Relaxed surfaces of K2Au7Ag3 (Imm2)

Miller indices refer to the conventional cell with roughly a = 5.7 Å, b = 9.1 Å, c = 9.8 Å. A slab's termination, or an adsorbate's site, needn't be the most stable one. Unless it was free, the lattice is the bulk crystal's, which may come from another functional.

A (011) slab (6 Ag, 14 Au and 4 K atoms), relaxed in RPBE with the first 17 atoms held:
24
Lattice="5.8635 0 0 2.9317 6.8876 0 0 0 28.102" pbc="T T F"
K 5.863 3.076 6.321
Au 4.35 6.694 6.736
Au 7.377 6.694 6.736
Au 2.932 4.46 7.631
Au 2.932 1.7 8.166
Ag 5.863 5.678 8.884
K 2.932 6.875 9.943
Au 4.399 3.45 9.95
Au 7.328 3.45 9.95
Ag 2.932 1.245 11.096
Au 5.863 5.302 11.681
Ag 5.863 2.46 12.21
Au 1.465 0.294 13.392
Au 4.399 0.294 13.392
K 2.932 3.754 13.397
Au 5.863 4.993 14.533
Au 5.863 2.179 15.087
Ag 2.932 6.23 15.624
Au 4.385 4.012 16.778
Au 7.342 4.012 16.778
K 2.932 0.517 17.033
Ag 5.863 1.998 18.212
Au 2.932 6.122 18.408
Ag 2.932 3.323 19.084

A (011) slab with CO added as an adsorbate (6 Ag, 14 Au, 1 C, 4 K and 1 O atoms), relaxed in RPBE with the first 17 atoms held:
26
Lattice="5.8635 0 0 2.9317 6.8876 0 0 0 28.102" pbc="T T F"
K 5.863 3.076 6.321
Au 4.35 6.694 6.736
Au 7.377 6.694 6.736
Au 2.932 4.46 7.631
Au 2.932 1.7 8.166
Ag 5.863 5.678 8.884
K 2.932 6.875 9.943
Au 4.399 3.45 9.95
Au 7.328 3.45 9.95
Ag 2.932 1.245 11.096
Au 5.863 5.302 11.681
Ag 5.863 2.46 12.21
Au 1.465 0.294 13.392
Au 4.399 0.294 13.392
K 2.932 3.754 13.397
Au 5.863 4.993 14.533
Au 5.863 2.179 15.087
Ag 2.932 6.221 15.615
Au 4.392 4.02 16.813
Au 7.335 4.02 16.813
K 2.932 0.575 16.987
Ag 5.863 2.036 18.238
Au 2.932 6.185 18.396
Ag 2.932 3.417 19.124
C 2.932 2.614 21.057
O 2.932 1.998 22.024

A (011) slab with CO added as an adsorbate (6 Ag, 14 Au, 1 C, 4 K and 1 O atoms), relaxed in RPBE with the first 18 atoms held:
26
Lattice="5.8635 0 0 2.9317 6.8876 0 0 0 28.102" pbc="T T F"
Ag 2.932 3.328 6.512
Au 2.932 6.131 7.138
Ag 5.863 2.002 7.384
K 2.932 0.516 8.551
Au 4.386 4.014 8.819
Au 7.341 4.014 8.819
Ag 2.932 6.267 9.901
Au 5.863 2.179 10.515
Au 5.863 4.993 11.069
Au 1.465 0.294 12.21
Au 4.399 0.294 12.21
K 2.932 3.754 12.205
Ag 5.863 2.46 13.392
Au 5.863 5.302 13.921
Ag 2.932 1.245 14.506
Au 4.399 3.45 15.652
Au 7.328 3.45 15.652
K 2.932 6.875 15.659
Ag 5.945 5.676 16.748
Au 2.923 1.667 17.424
Au 2.79 4.452 17.962
Au 4.28 6.633 18.816
Au 7.232 6.62 19.09
K 5.751 3.031 19.325
C 7.191 6.774 21.198
O 6.988 6.058 22.09
